Relaxed structures from a DFT study of the reaction B2H6(g) → BH3* + BH3(g) (dissociative adsorption; one BH3 stays on the Si atom) at the two atoms of one dimer (bare Si and bare Sb) on otherwise H-covered Si(001)-2×1

They can include metastable forms and reference structures, such as a clean host or a free molecule. Learned potentials proposed many of the starting structures, and made any amorphous part.

A slab (H46SbSi111, net moment 1 μB), relaxed in r2SCAN+rVV10 with the first 64 atoms held:
158
Lattice="15.3748 0 0 0 15.3748 0 0 0 27.5" pbc="T T F"
H 1.922 0.789 6
H 5.766 0.789 6
H 9.609 0.789 6
H 13.453 0.789 6
H 1.922 3.055 6
H 5.766 3.055 6
H 9.609 3.055 6
H 13.453 3.055 6
H 1.922 4.633 6
H 5.766 4.633 6
H 9.609 4.633 6
H 13.453 4.633 6
H 1.922 6.899 6
H 5.766 6.899 6
H 9.609 6.899 6
H 13.453 6.899 6
H 1.922 8.476 6
H 5.766 8.476 6
H 9.609 8.476 6
H 13.453 8.476 6
H 1.922 10.742 6
H 5.766 10.742 6
H 9.609 10.742 6
H 13.453 10.742 6
H 1.922 12.32 6
H 5.766 12.32 6
H 9.609 12.32 6
H 13.453 12.32 6
H 1.922 14.586 6
H 5.766 14.586 6
H 9.609 14.586 6
H 13.453 14.586 6
Si 1.922 1.922 6.968
Si 5.766 1.922 6.968
Si 9.609 1.922 6.968
Si 13.453 1.922 6.968
Si 1.922 5.766 6.968
Si 5.766 5.766 6.968
Si 9.609 5.766 6.968
Si 13.453 5.766 6.968
Si 1.922 9.609 6.968
Si 5.766 9.609 6.968
Si 9.609 9.609 6.968
Si 13.453 9.609 6.968
Si 1.922 13.453 6.968
Si 5.766 13.453 6.968
Si 9.609 13.453 6.968
Si 13.453 13.453 6.968
Si 0 1.922 8.327
Si 3.844 1.922 8.327
Si 7.687 1.922 8.327
Si 11.531 1.922 8.327
Si 0 5.766 8.327
Si 3.844 5.766 8.327
Si 7.687 5.766 8.327
Si 11.531 5.766 8.327
Si 0 9.609 8.327
Si 3.844 9.609 8.327
Si 7.687 9.609 8.327
Si 11.531 9.609 8.327
Si 0 13.453 8.327
Si 3.844 13.453 8.327
Si 7.687 13.453 8.327
Si 11.531 13.453 8.327
Si 3.877 0 9.684
Si 7.653 0 9.682
Si 11.565 0 9.683
Si 15.344 0 9.682
Si 3.876 3.843 9.683
Si 7.656 3.844 9.685
Si 11.563 3.844 9.684
Si 15.342 3.843 9.683
Si 3.876 7.687 9.685
Si 7.654 7.687 9.684
Si 11.562 7.687 9.687
Si 15.341 7.687 9.685
Si 3.876 11.531 9.683
Si 7.656 11.531 9.685
Si 11.563 11.531 9.684
Si 15.343 11.531 9.683
Si 1.923 0 10.958
Si 9.608 0 10.953
Si 1.922 3.844 10.958
Si 9.61 3.847 10.962
Si 1.921 7.687 10.959
Si 9.606 7.687 10.961
Si 1.922 11.531 10.958
Si 9.61 11.528 10.962
Si 5.766 0 11.125
Si 13.456 0 11.122
Si 5.766 3.841 11.124
Si 13.453 3.842 11.124
Si 5.766 7.687 11.127
Si 13.452 7.687 11.129
Si 5.766 11.533 11.124
Si 13.454 11.532 11.124
Si 1.923 1.922 12.274
Si 9.609 1.92 12.269
Si 1.921 5.765 12.274
Si 9.608 5.773 12.282
Si 1.921 9.609 12.274
Si 9.608 9.601 12.282
Si 1.923 13.453 12.274
Si 9.61 13.455 12.269
Si 5.766 1.921 12.527
Si 13.455 1.92 12.524
Si 5.762 5.763 12.524
Si 13.456 5.763 12.528
Si 5.762 9.612 12.525
Si 13.456 9.612 12.528
Si 5.766 13.453 12.527
Si 13.455 13.455 12.524
Si 0.11 1.921 13.767
Si 3.735 1.922 13.767
Si 7.799 1.92 13.765
Si 11.423 1.91 13.759
Si 11.421 5.743 13.757
Si 0.11 5.765 13.77
Si 3.734 5.765 13.768
Si 7.789 5.753 13.77
Si 0.11 9.61 13.77
Si 3.734 9.61 13.768
Si 7.79 9.621 13.77
Si 11.421 9.632 13.757
Si 0.11 13.453 13.767
Si 3.735 13.453 13.767
Si 7.799 13.455 13.765
Si 11.423 13.465 13.759
Si 0.718 0 14.987
Si 3.127 0 14.987
Si 8.407 0 14.986
Si 10.814 0 14.986
Si 0.718 3.842 14.988
Si 3.126 3.843 14.988
Si 8.414 3.835 14.989
Si 10.823 3.825 14.976
Si 0.719 7.687 14.989
Si 3.128 7.687 14.988
Si 8.36 7.687 14.958
Si 0.718 11.532 14.988
Si 3.126 11.532 14.988
Si 8.414 11.54 14.989
Si 10.823 11.549 14.976
Sb 10.972 7.687 15.435
H 0.183 0 16.38
H 3.662 0 16.381
H 7.87 0 16.379
H 11.354 0 16.377
H 0.183 3.841 16.382
H 3.662 3.843 16.381
H 7.879 3.833 16.383
H 11.364 3.838 16.368
H 0.183 7.687 16.383
H 3.664 7.688 16.381
H 0.183 11.533 16.382
H 3.662 11.532 16.381
H 7.879 11.542 16.383
H 11.364 11.537 16.368

A slab (BH49SbSi111, net moment 1 μB), relaxed in r2SCAN+rVV10 with the first 64 atoms held:
162
Lattice="15.3748 0 0 0 15.3748 0 0 0 27.5" pbc="T T F"
H 1.922 0.789 6
H 5.766 0.789 6
H 9.609 0.789 6
H 13.453 0.789 6
H 1.922 3.055 6
H 5.766 3.055 6
H 9.609 3.055 6
H 13.453 3.055 6
H 1.922 4.633 6
H 5.766 4.633 6
H 9.609 4.633 6
H 13.453 4.633 6
H 1.922 6.899 6
H 5.766 6.899 6
H 9.609 6.899 6
H 13.453 6.899 6
H 1.922 8.476 6
H 5.766 8.476 6
H 9.609 8.476 6
H 13.453 8.476 6
H 1.922 10.742 6
H 5.766 10.742 6
H 9.609 10.742 6
H 13.453 10.742 6
H 1.922 12.32 6
H 5.766 12.32 6
H 9.609 12.32 6
H 13.453 12.32 6
H 1.922 14.586 6
H 5.766 14.586 6
H 9.609 14.586 6
H 13.453 14.586 6
Si 1.922 1.922 6.968
Si 5.766 1.922 6.968
Si 9.609 1.922 6.968
Si 13.453 1.922 6.968
Si 1.922 5.766 6.968
Si 5.766 5.766 6.968
Si 9.609 5.766 6.968
Si 13.453 5.766 6.968
Si 1.922 9.609 6.968
Si 5.766 9.609 6.968
Si 9.609 9.609 6.968
Si 13.453 9.609 6.968
Si 1.922 13.453 6.968
Si 5.766 13.453 6.968
Si 9.609 13.453 6.968
Si 13.453 13.453 6.968
Si 0 1.922 8.327
Si 3.844 1.922 8.327
Si 7.687 1.922 8.327
Si 11.531 1.922 8.327
Si 0 5.766 8.327
Si 3.844 5.766 8.327
Si 7.687 5.766 8.327
Si 11.531 5.766 8.327
Si 0 9.609 8.327
Si 3.844 9.609 8.327
Si 7.687 9.609 8.327
Si 11.531 9.609 8.327
Si 0 13.453 8.327
Si 3.844 13.453 8.327
Si 7.687 13.453 8.327
Si 11.531 13.453 8.327
Si 3.877 0 9.684
Si 7.653 0 9.683
Si 11.566 0 9.683
Si 15.344 0 9.683
Si 3.875 3.843 9.683
Si 7.654 3.844 9.685
Si 11.563 3.845 9.686
Si 15.343 3.843 9.684
Si 3.876 7.687 9.684
Si 7.653 7.687 9.683
Si 11.568 7.687 9.684
Si 15.344 7.687 9.685
Si 3.874 11.532 9.683
Si 7.654 11.53 9.685
Si 11.563 11.529 9.686
Si 15.343 11.531 9.684
Si 1.923 0 10.958
Si 9.609 0 10.952
Si 1.922 3.844 10.96
Si 9.608 3.844 10.963
Si 1.923 7.687 10.961
Si 9.609 7.687 10.953
Si 1.922 11.531 10.96
Si 9.607 11.53 10.964
Si 5.766 0 11.126
Si 13.457 0 11.123
Si 5.763 3.84 11.123
Si 13.455 3.841 11.125
Si 5.765 7.687 11.125
Si 13.456 7.687 11.128
Si 5.763 11.535 11.123
Si 13.455 11.533 11.125
Si 1.923 1.922 12.274
Si 9.61 1.918 12.272
Si 1.926 5.765 12.277
Si 9.618 5.777 12.277
Si 1.925 9.609 12.277
Si 9.619 9.597 12.278
Si 1.923 13.453 12.274
Si 9.61 13.457 12.272
Si 5.766 1.921 12.529
Si 13.457 1.919 12.526
Si 5.759 5.763 12.522
Si 13.462 5.762 12.527
Si 5.758 9.612 12.522
Si 13.461 9.612 12.527
Si 5.766 13.454 12.528
Si 13.456 13.455 12.526
Si 0.112 1.922 13.768
Si 3.735 1.922 13.768
Si 7.799 1.921 13.766
Si 11.424 1.911 13.761
Si 7.791 5.748 13.756
Si 11.43 5.745 13.757
Si 0.113 5.765 13.77
Si 3.735 5.766 13.775
Si 0.113 9.61 13.77
Si 3.735 9.609 13.775
Si 7.79 9.63 13.756
Si 11.43 9.629 13.758
Si 0.111 13.453 13.768
Si 3.735 13.453 13.769
Si 7.799 13.455 13.766
Si 11.424 13.464 13.761
Si 8.364 7.688 14.936
Si 0.72 0 14.988
Si 3.128 0 14.988
Si 8.406 0.001 14.988
Si 10.813 0 14.987
Si 0.72 3.842 14.99
Si 3.129 3.842 14.991
Si 8.416 3.839 14.988
Si 10.825 3.828 14.976
Si 0.718 7.687 14.989
Si 3.126 7.687 14.997
Si 0.72 11.532 14.99
Si 3.128 11.533 14.991
Si 8.415 11.538 14.989
Si 10.824 11.547 14.977
Sb 10.989 7.687 15.439
H 6.38 7.71 16.337
H 0.183 0 16.381
H 3.664 0 16.381
H 7.869 0 16.381
H 11.354 0 16.379
H 0.182 3.842 16.382
H 3.664 3.84 16.384
H 7.874 3.845 16.377
H 11.365 3.843 16.368
H 0.178 7.687 16.381
H 3.651 7.688 16.392
H 0.182 11.532 16.382
H 3.664 11.535 16.384
H 7.872 11.532 16.377
H 11.364 11.533 16.369
B 7.454 7.708 16.902
H 7.88 6.664 17.318
H 7.858 8.74 17.361

A slab (BH49SbSi111, net moment 1 μB), relaxed in r2SCAN+rVV10 with the first 64 atoms held:
162
Lattice="15.3748 0 0 0 15.3748 0 0 0 27.5" pbc="T T F"
H 1.922 0.789 6
H 5.766 0.789 6
H 9.609 0.789 6
H 13.453 0.789 6
H 1.922 3.055 6
H 5.766 3.055 6
H 9.609 3.055 6
H 13.453 3.055 6
H 1.922 4.633 6
H 5.766 4.633 6
H 9.609 4.633 6
H 13.453 4.633 6
H 1.922 6.899 6
H 5.766 6.899 6
H 9.609 6.899 6
H 13.453 6.899 6
H 1.922 8.476 6
H 5.766 8.476 6
H 9.609 8.476 6
H 13.453 8.476 6
H 1.922 10.742 6
H 5.766 10.742 6
H 9.609 10.742 6
H 13.453 10.742 6
H 1.922 12.32 6
H 5.766 12.32 6
H 9.609 12.32 6
H 13.453 12.32 6
H 1.922 14.586 6
H 5.766 14.586 6
H 9.609 14.586 6
H 13.453 14.586 6
Si 1.922 1.922 6.968
Si 5.766 1.922 6.968
Si 9.609 1.922 6.968
Si 13.453 1.922 6.968
Si 1.922 5.766 6.968
Si 5.766 5.766 6.968
Si 9.609 5.766 6.968
Si 13.453 5.766 6.968
Si 1.922 9.609 6.968
Si 5.766 9.609 6.968
Si 9.609 9.609 6.968
Si 13.453 9.609 6.968
Si 1.922 13.453 6.968
Si 5.766 13.453 6.968
Si 9.609 13.453 6.968
Si 13.453 13.453 6.968
Si 0 1.922 8.327
Si 3.844 1.922 8.327
Si 7.687 1.922 8.327
Si 11.531 1.922 8.327
Si 0 5.766 8.327
Si 3.844 5.766 8.327
Si 7.687 5.766 8.327
Si 11.531 5.766 8.327
Si 0 9.609 8.327
Si 3.844 9.609 8.327
Si 7.687 9.609 8.327
Si 11.531 9.609 8.327
Si 0 13.453 8.327
Si 3.844 13.453 8.327
Si 7.687 13.453 8.327
Si 11.531 13.453 8.327
Si 3.877 0 9.684
Si 7.653 0 9.683
Si 11.566 0 9.683
Si 15.344 0 9.683
Si 3.876 3.843 9.684
Si 7.654 3.844 9.685
Si 11.563 3.843 9.684
Si 15.344 3.843 9.683
Si 3.876 7.688 9.685
Si 7.652 7.688 9.684
Si 11.567 7.688 9.683
Si 15.343 7.688 9.685
Si 3.874 11.531 9.683
Si 7.652 11.53 9.685
Si 11.563 11.529 9.686
Si 15.342 11.531 9.684
Si 1.923 0 10.959
Si 9.609 0.001 10.952
Si 1.923 3.845 10.959
Si 9.61 3.844 10.958
Si 1.923 7.688 10.961
Si 9.61 7.684 10.952
Si 1.922 11.53 10.961
Si 9.605 11.531 10.963
Si 5.765 0.002 11.126
Si 13.457 -0.001 11.122
Si 5.765 3.844 11.125
Si 13.454 3.841 11.122
Si 5.765 7.687 11.127
Si 13.455 7.688 11.128
Si 5.763 11.535 11.125
Si 13.453 11.532 11.126
Si 1.924 1.922 12.274
Si 9.61 1.92 12.271
Si 1.926 5.765 12.277
Si 9.617 5.771 12.271
Si 1.924 9.609 12.279
Si 9.621 9.594 12.277
Si 1.923 13.453 12.275
Si 9.61 13.458 12.27
Si 5.766 1.924 12.529
Si 13.457 1.919 12.524
Si 5.762 5.766 12.528
Si 13.46 5.761 12.523
Si 5.754 9.61 12.527
Si 13.458 9.612 12.529
Si 5.765 13.455 12.528
Si 13.456 13.455 12.526
Si 11.428 5.743 13.749
Si 0.111 1.922 13.767
Si 3.735 1.923 13.769
Si 7.799 1.927 13.767
Si 11.425 1.909 13.759
Si 0.111 5.763 13.767
Si 3.735 5.768 13.777
Si 7.802 5.762 13.756
Si 0.11 9.611 13.77
Si 3.731 9.607 13.782
Si 7.789 9.647 13.753
Si 11.425 9.629 13.762
Si 0.111 13.453 13.768
Si 3.734 13.453 13.77
Si 7.799 13.462 13.762
Si 11.424 13.464 13.761
Si 0.719 0 14.988
Si 3.127 0.001 14.988
Si 8.406 0.006 14.987
Si 10.814 0 14.986
Si 0.718 3.843 14.988
Si 3.127 3.843 14.991
Si 8.42 3.846 14.984
Si 10.829 3.828 14.973
Si 0.711 7.686 14.986
Si 3.117 7.686 15
Si 8.368 7.692 14.96
Si 0.718 11.532 14.99
Si 3.127 11.534 14.994
Si 10.82 11.549 14.979
Si 8.411 11.55 14.991
Sb 10.98 7.679 15.432
H 0.182 0.001 16.381
H 3.663 0.001 16.382
H 7.869 0.001 16.38
H 11.354 0 16.378
H 0.18 3.842 16.381
H 3.661 3.84 16.385
H 11.369 3.845 16.365
H 7.882 3.858 16.376
H 0.17 7.684 16.377
H 3.626 7.683 16.4
H 0.179 11.533 16.382
H 3.661 11.538 16.388
H 11.361 11.536 16.37
H 7.864 11.554 16.377
H 6.131 7.996 16.463
B 7.296 8.032 16.74
H 7.857 6.943 16.886
H 7.774 8.957 17.327

A slab (BH49SbSi111, net moment 1 μB), relaxed in r2SCAN+rVV10 with the first 64 atoms held:
162
Lattice="15.3748 0 0 0 15.3748 0 0 0 27.5" pbc="T T F"
H 1.922 0.789 6
H 5.766 0.789 6
H 9.609 0.789 6
H 13.453 0.789 6
H 1.922 3.055 6
H 5.766 3.055 6
H 9.609 3.055 6
H 13.453 3.055 6
H 1.922 4.633 6
H 5.766 4.633 6
H 9.609 4.633 6
H 13.453 4.633 6
H 1.922 6.899 6
H 5.766 6.899 6
H 9.609 6.899 6
H 13.453 6.899 6
H 1.922 8.476 6
H 5.766 8.476 6
H 9.609 8.476 6
H 13.453 8.476 6
H 1.922 10.742 6
H 5.766 10.742 6
H 9.609 10.742 6
H 13.453 10.742 6
H 1.922 12.32 6
H 5.766 12.32 6
H 9.609 12.32 6
H 13.453 12.32 6
H 1.922 14.586 6
H 5.766 14.586 6
H 9.609 14.586 6
H 13.453 14.586 6
Si 1.922 1.922 6.968
Si 5.766 1.922 6.968
Si 9.609 1.922 6.968
Si 13.453 1.922 6.968
Si 1.922 5.766 6.968
Si 5.766 5.766 6.968
Si 9.609 5.766 6.968
Si 13.453 5.766 6.968
Si 1.922 9.609 6.968
Si 5.766 9.609 6.968
Si 9.609 9.609 6.968
Si 13.453 9.609 6.968
Si 1.922 13.453 6.968
Si 5.766 13.453 6.968
Si 9.609 13.453 6.968
Si 13.453 13.453 6.968
Si 0 1.922 8.327
Si 3.844 1.922 8.327
Si 7.687 1.922 8.327
Si 11.531 1.922 8.327
Si 0 5.766 8.327
Si 3.844 5.766 8.327
Si 7.687 5.766 8.327
Si 11.531 5.766 8.327
Si 0 9.609 8.327
Si 3.844 9.609 8.327
Si 7.687 9.609 8.327
Si 11.531 9.609 8.327
Si 0 13.453 8.327
Si 3.844 13.453 8.327
Si 7.687 13.453 8.327
Si 11.531 13.453 8.327
Si 3.876 0 9.684
Si 7.653 0 9.682
Si 11.565 0 9.683
Si 15.344 0 9.683
Si 3.874 3.843 9.683
Si 7.655 3.843 9.683
Si 11.564 3.845 9.686
Si 15.345 3.843 9.682
Si 3.876 7.687 9.685
Si 7.654 7.687 9.685
Si 11.564 7.687 9.687
Si 15.342 7.687 9.685
Si 3.874 11.532 9.683
Si 7.654 11.532 9.683
Si 11.563 11.529 9.685
Si 15.344 11.532 9.682
Si 1.922 0 10.959
Si 9.608 0 10.953
Si 1.922 3.844 10.96
Si 9.607 3.844 10.961
Si 1.922 7.687 10.961
Si 9.608 7.687 10.963
Si 1.922 11.531 10.96
Si 9.607 11.531 10.961
Si 5.765 0 11.125
Si 13.456 0 11.124
Si 5.764 3.838 11.121
Si 13.457 3.839 11.123
Si 5.766 7.687 11.127
Si 13.453 7.687 11.129
Si 5.764 11.536 11.121
Si 13.457 11.535 11.123
Si 1.922 1.922 12.275
Si 9.609 1.918 12.271
Si 1.921 5.765 12.277
Si 9.606 5.77 12.282
Si 1.92 9.61 12.277
Si 9.606 9.604 12.281
Si 1.922 13.453 12.275
Si 9.608 13.456 12.271
Si 5.765 1.921 12.528
Si 13.457 1.919 12.527
Si 5.758 5.759 12.52
Si 13.471 5.76 12.525
Si 5.757 9.616 12.52
Si 13.471 9.614 12.526
Si 5.765 13.454 12.528
Si 13.457 13.455 12.527
Si 11.433 5.701 13.741
Si 11.433 9.673 13.741
Si 0.112 1.922 13.77
Si 3.734 1.922 13.768
Si 7.797 1.919 13.765
Si 11.423 1.907 13.76
Si 7.782 5.745 13.767
Si 0.117 5.767 13.781
Si 3.734 5.763 13.768
Si 0.116 9.607 13.781
Si 3.734 9.611 13.768
Si 7.781 9.631 13.767
Si 0.112 13.452 13.77
Si 3.734 13.453 13.768
Si 7.797 13.457 13.765
Si 11.423 13.467 13.76
Si 0.719 0 14.989
Si 3.127 0 14.988
Si 8.405 0 14.988
Si 10.813 -0.001 14.987
Si 0.719 3.841 14.994
Si 3.127 3.842 14.99
Si 8.41 3.831 14.994
Si 10.82 3.811 14.992
Si 0.728 7.687 15.003
Si 3.135 7.687 14.986
Si 8.299 7.688 14.964
Si 0.719 11.533 14.995
Si 3.127 11.532 14.99
Si 8.41 11.544 14.995
Si 10.82 11.563 14.992
Sb 10.912 7.687 15.313
H 0.183 0 16.382
H 3.664 0 16.381
H 7.867 0 16.38
H 11.354 0 16.378
H 0.184 3.838 16.387
H 3.668 3.843 16.381
H 7.871 3.832 16.386
H 11.368 3.832 16.378
H 0.213 7.687 16.4
H 3.679 7.688 16.376
H 0.184 11.535 16.387
H 3.668 11.533 16.381
H 7.871 11.542 16.386
H 11.368 11.544 16.378
H 13.101 7.697 16.976
B 11.959 7.715 17.37
H 11.57 8.756 17.828
H 11.552 6.704 17.877

A slab (BH49SbSi111, net moment 1 μB), relaxed in r2SCAN+rVV10 with the first 64 atoms held:
162
Lattice="15.3748 0 0 0 15.3748 0 0 0 27.5" pbc="T T F"
H 1.922 0.789 6
H 5.766 0.789 6
H 9.609 0.789 6
H 13.453 0.789 6
H 1.922 3.055 6
H 5.766 3.055 6
H 9.609 3.055 6
H 13.453 3.055 6
H 1.922 4.633 6
H 5.766 4.633 6
H 9.609 4.633 6
H 13.453 4.633 6
H 1.922 6.899 6
H 5.766 6.899 6
H 9.609 6.899 6
H 13.453 6.899 6
H 1.922 8.476 6
H 5.766 8.476 6
H 9.609 8.476 6
H 13.453 8.476 6
H 1.922 10.742 6
H 5.766 10.742 6
H 9.609 10.742 6
H 13.453 10.742 6
H 1.922 12.32 6
H 5.766 12.32 6
H 9.609 12.32 6
H 13.453 12.32 6
H 1.922 14.586 6
H 5.766 14.586 6
H 9.609 14.586 6
H 13.453 14.586 6
Si 1.922 1.922 6.968
Si 5.766 1.922 6.968
Si 9.609 1.922 6.968
Si 13.453 1.922 6.968
Si 1.922 5.766 6.968
Si 5.766 5.766 6.968
Si 9.609 5.766 6.968
Si 13.453 5.766 6.968
Si 1.922 9.609 6.968
Si 5.766 9.609 6.968
Si 9.609 9.609 6.968
Si 13.453 9.609 6.968
Si 1.922 13.453 6.968
Si 5.766 13.453 6.968
Si 9.609 13.453 6.968
Si 13.453 13.453 6.968
Si 0 1.922 8.327
Si 3.844 1.922 8.327
Si 7.687 1.922 8.327
Si 11.531 1.922 8.327
Si 0 5.766 8.327
Si 3.844 5.766 8.327
Si 7.687 5.766 8.327
Si 11.531 5.766 8.327
Si 0 9.609 8.327
Si 3.844 9.609 8.327
Si 7.687 9.609 8.327
Si 11.531 9.609 8.327
Si 0 13.453 8.327
Si 3.844 13.453 8.327
Si 7.687 13.453 8.327
Si 11.531 13.453 8.327
Si 3.877 0 9.684
Si 7.653 0 9.683
Si 11.565 0 9.683
Si 15.344 0 9.683
Si 3.875 3.843 9.683
Si 7.655 3.844 9.685
Si 11.562 3.845 9.686
Si 15.343 3.844 9.684
Si 3.876 7.687 9.684
Si 7.654 7.687 9.683
Si 11.566 7.687 9.684
Si 15.343 7.687 9.685
Si 3.875 11.532 9.683
Si 7.655 11.531 9.685
Si 11.562 11.53 9.686
Si 15.343 11.531 9.684
Si 1.923 0 10.958
Si 9.608 0 10.954
Si 1.922 3.844 10.959
Si 9.608 3.848 10.965
Si 1.922 7.687 10.96
Si 9.609 7.687 10.955
Si 1.922 11.531 10.959
Si 9.608 11.527 10.965
Si 5.766 0 11.126
Si 13.456 0 11.123
Si 5.764 3.84 11.122
Si 13.453 3.841 11.124
Si 5.766 7.687 11.125
Si 13.454 7.687 11.128
Si 5.764 11.534 11.123
Si 13.454 11.534 11.124
Si 1.923 1.922 12.274
Si 9.609 1.92 12.271
Si 1.924 5.765 12.276
Si 9.609 5.778 12.281
Si 1.924 9.609 12.276
Si 9.61 9.597 12.281
Si 1.923 13.453 12.274
Si 9.609 13.455 12.271
Si 5.767 1.921 12.528
Si 13.455 1.92 12.526
Si 5.762 5.762 12.522
Si 13.461 5.763 12.526
Si 5.762 9.613 12.522
Si 13.461 9.612 12.526
Si 5.767 13.453 12.528
Si 13.455 13.455 12.526
Si 0.111 1.921 13.768
Si 3.735 1.922 13.768
Si 7.799 1.922 13.767
Si 11.423 1.911 13.762
Si 11.424 5.744 13.757
Si 0.113 5.765 13.771
Si 3.736 5.765 13.771
Si 7.791 5.754 13.764
Si 0.113 9.61 13.771
Si 3.736 9.61 13.771
Si 7.791 9.62 13.763
Si 11.425 9.631 13.757
Si 0.111 13.453 13.768
Si 3.735 13.453 13.768
Si 7.799 13.453 13.767
Si 11.423 13.464 13.762
Si 0.719 0 14.988
Si 3.128 0 14.988
Si 8.405 0 14.987
Si 10.813 0 14.987
Si 0.72 3.842 14.989
Si 3.128 3.843 14.99
Si 8.412 3.839 14.991
Si 10.821 3.828 14.979
Si 0.72 7.687 14.989
Si 3.129 7.687 14.992
Si 8.32 7.687 14.985
Si 0.72 11.533 14.989
Si 3.128 11.532 14.99
Si 8.412 11.536 14.991
Si 10.821 11.547 14.979
Sb 11.007 7.688 15.441
H 6.712 7.693 16.182
H 0.183 0 16.381
H 3.663 0 16.381
H 7.868 0 16.38
H 11.353 0 16.379
H 0.183 3.842 16.382
H 3.664 3.843 16.383
H 7.875 3.835 16.382
H 11.364 3.843 16.369
H 0.182 7.687 16.382
H 3.662 7.687 16.386
H 0.183 11.532 16.382
H 3.664 11.533 16.383
H 7.875 11.538 16.382
H 11.364 11.533 16.369
B 7.679 7.683 16.972
H 7.915 6.628 17.478
H 7.919 8.729 17.494

A slab (BH49SbSi111, net moment 1 μB), relaxed in r2SCAN+rVV10 with the first 64 atoms held:
162
Lattice="15.3748 0 0 0 15.3748 0 0 0 27.5" pbc="T T F"
H 1.922 0.789 6
H 5.766 0.789 6
H 9.609 0.789 6
H 13.453 0.789 6
H 1.922 3.055 6
H 5.766 3.055 6
H 9.609 3.055 6
H 13.453 3.055 6
H 1.922 4.633 6
H 5.766 4.633 6
H 9.609 4.633 6
H 13.453 4.633 6
H 1.922 6.899 6
H 5.766 6.899 6
H 9.609 6.899 6
H 13.453 6.899 6
H 1.922 8.476 6
H 5.766 8.476 6
H 9.609 8.476 6
H 13.453 8.476 6
H 1.922 10.742 6
H 5.766 10.742 6
H 9.609 10.742 6
H 13.453 10.742 6
H 1.922 12.32 6
H 5.766 12.32 6
H 9.609 12.32 6
H 13.453 12.32 6
H 1.922 14.586 6
H 5.766 14.586 6
H 9.609 14.586 6
H 13.453 14.586 6
Si 1.922 1.922 6.968
Si 5.766 1.922 6.968
Si 9.609 1.922 6.968
Si 13.453 1.922 6.968
Si 1.922 5.766 6.968
Si 5.766 5.766 6.968
Si 9.609 5.766 6.968
Si 13.453 5.766 6.968
Si 1.922 9.609 6.968
Si 5.766 9.609 6.968
Si 9.609 9.609 6.968
Si 13.453 9.609 6.968
Si 1.922 13.453 6.968
Si 5.766 13.453 6.968
Si 9.609 13.453 6.968
Si 13.453 13.453 6.968
Si 0 1.922 8.327
Si 3.844 1.922 8.327
Si 7.687 1.922 8.327
Si 11.531 1.922 8.327
Si 0 5.766 8.327
Si 3.844 5.766 8.327
Si 7.687 5.766 8.327
Si 11.531 5.766 8.327
Si 0 9.609 8.327
Si 3.844 9.609 8.327
Si 7.687 9.609 8.327
Si 11.531 9.609 8.327
Si 0 13.453 8.327
Si 3.844 13.453 8.327
Si 7.687 13.453 8.327
Si 11.531 13.453 8.327
Si 3.876 0 9.684
Si 7.651 0 9.682
Si 11.563 0 9.684
Si 15.342 0 9.684
Si 3.873 3.841 9.678
Si 7.658 3.848 9.691
Si 11.554 3.847 9.691
Si 15.349 3.84 9.676
Si 3.878 7.687 9.683
Si 7.652 7.687 9.688
Si 11.566 7.687 9.684
Si 15.346 7.687 9.683
Si 3.874 11.534 9.678
Si 7.658 11.527 9.691
Si 11.554 11.528 9.691
Si 15.349 11.535 9.676
Si 1.921 0 10.957
Si 9.605 0 10.953
Si 1.923 3.842 10.957
Si 9.607 3.865 10.991
Si 1.924 7.687 10.959
Si 9.614 7.687 10.961
Si 1.923 11.533 10.957
Si 9.607 11.51 10.991
Si 5.763 0 11.126
Si 13.453 0 11.125
Si 5.758 3.837 11.115
Si 13.46 3.827 11.105
Si 5.763 7.687 11.13
Si 13.455 7.687 11.122
Si 5.758 11.538 11.115
Si 13.461 11.548 11.105
Si 1.921 1.921 12.273
Si 9.603 1.92 12.275
Si 1.925 5.764 12.273
Si 9.58 5.807 12.324
Si 1.926 9.611 12.273
Si 9.58 9.567 12.324
Si 1.922 13.454 12.274
Si 9.603 13.455 12.274
Si 5.764 1.921 12.525
Si 13.453 1.919 12.527
Si 5.759 5.749 12.513
Si 13.481 5.743 12.495
Si 5.76 9.626 12.513
Si 13.481 9.632 12.495
Si 5.764 13.454 12.525
Si 13.453 13.455 12.527
Si 11.468 5.682 13.734
Si 11.468 9.693 13.734
Si 0.109 1.921 13.767
Si 3.734 1.922 13.767
Si 7.793 1.924 13.769
Si 11.418 1.907 13.762
Si 0.114 5.76 13.765
Si 3.736 5.764 13.765
Si 7.753 5.789 13.799
Si 0.114 9.615 13.764
Si 3.737 9.611 13.765
Si 7.753 9.586 13.799
Si 0.109 13.454 13.767
Si 3.734 13.453 13.767
Si 7.793 13.451 13.769
Si 11.418 13.468 13.762
Si 0.718 0 14.987
Si 3.126 0 14.986
Si 8.398 0 14.988
Si 10.806 0 14.99
Si 0.719 3.841 14.988
Si 3.127 3.844 14.987
Si 8.391 3.849 14.989
Si 10.8 3.811 14.991
Si 0.712 7.687 14.979
Si 3.124 7.687 14.983
Si 0.72 11.534 14.988
Si 3.128 11.531 14.987
Si 8.391 11.526 14.988
Si 10.8 11.564 14.991
Si 7.839 7.687 15.186
Sb 11.278 7.687 15.312
H 6.536 7.688 15.936
H 0.181 0 16.38
H 3.661 0 16.38
H 7.864 -0.001 16.381
H 11.348 0 16.381
H 0.18 3.844 16.38
H 3.663 3.843 16.38
H 7.874 3.825 16.388
H 11.355 3.836 16.376
H 0.174 7.687 16.372
H 3.644 7.688 16.381
H 0.18 11.53 16.38
H 3.663 11.532 16.38
H 7.874 11.549 16.388
H 11.354 11.54 16.376
B 9.376 7.687 16.529
H 9.374 6.662 17.16
H 9.373 8.711 17.161
